Relaxed surfaces of TlTe8Nb2K3Ti2 (P-3m1)

Miller indices refer to the conventional cell with roughly a = 4.0 Å, c = 33.4 Å. A slab's termination, or an adsorbate's site, needn't be the most stable one. Unless it was free, the lattice is the bulk crystal's, which may come from another functional.

A (0001) slab (6 K, 4 Nb, 16 Te, 4 Ti and 2 Tl atoms, net moment 4.1 μB), relaxed in r2SCAN:
32
Lattice="3.9666 0 0 0 6.8703 0 0 0 49.7188" pbc="T T F"
Tl 0 0.011 8.22
Te 0 2.327 10.357
Te 1.983 5.664 10.396
Nb 0 0.028 12.074
Nb 1.983 3.379 12.11
Te 0 2.268 13.833
Te 1.983 5.718 13.782
K 0 6.802 16.404
K 1.983 3.474 16.465
Te 1.983 1.122 18.891
Te 0 4.582 19.104
Ti 0 0.181 20.63
Ti 1.983 3.244 20.65
Te 1.983 5.708 22.16
Te 0 2.305 22.392
K 0 6.778 24.798
K 1.983 3.527 24.921
Te 1.983 1.13 27.327
Te 0 4.597 27.559
Ti 0 0.191 29.069
Ti 1.983 3.255 29.089
Te 1.983 5.724 30.615
Te 0 2.314 30.828
K 1.983 3.503 33.314
K 0 6.832 33.254
Te 1.983 1.167 35.886
Te 0 4.588 35.937
Nb 0 0.056 37.609
Nb 1.983 3.407 37.645
Te 0 4.641 39.323
Te 1.983 1.108 39.362
Tl 1.983 3.424 41.499

A (0001) slab (3 K, 2 Nb, 8 Te, 2 Ti and 1 Tl atoms, net moment 2.4 μB), relaxed in r2SCAN with the first 11 atoms held:
16
Lattice="3.9666 0 0 -1.9833 3.4351 0 0 0 47.1159" pbc="T T F"
Nb 0 0 12.098
Te 0 2.29 13.813
K 0 0 16.434
Te 1.983 1.145 18.998
Ti 0 0 20.639
Te 0 2.29 22.278
K 0 0 24.859
Te 1.983 1.145 27.441
Ti 0 0 29.08
Te 0 2.29 30.721
K 0 0 33.285
Tl 0 0 7.863
Te 0 2.29 10.384
Te 1.983 1.145 35.903
Nb 0 0 37.634
Te 1.983 1.145 39.333
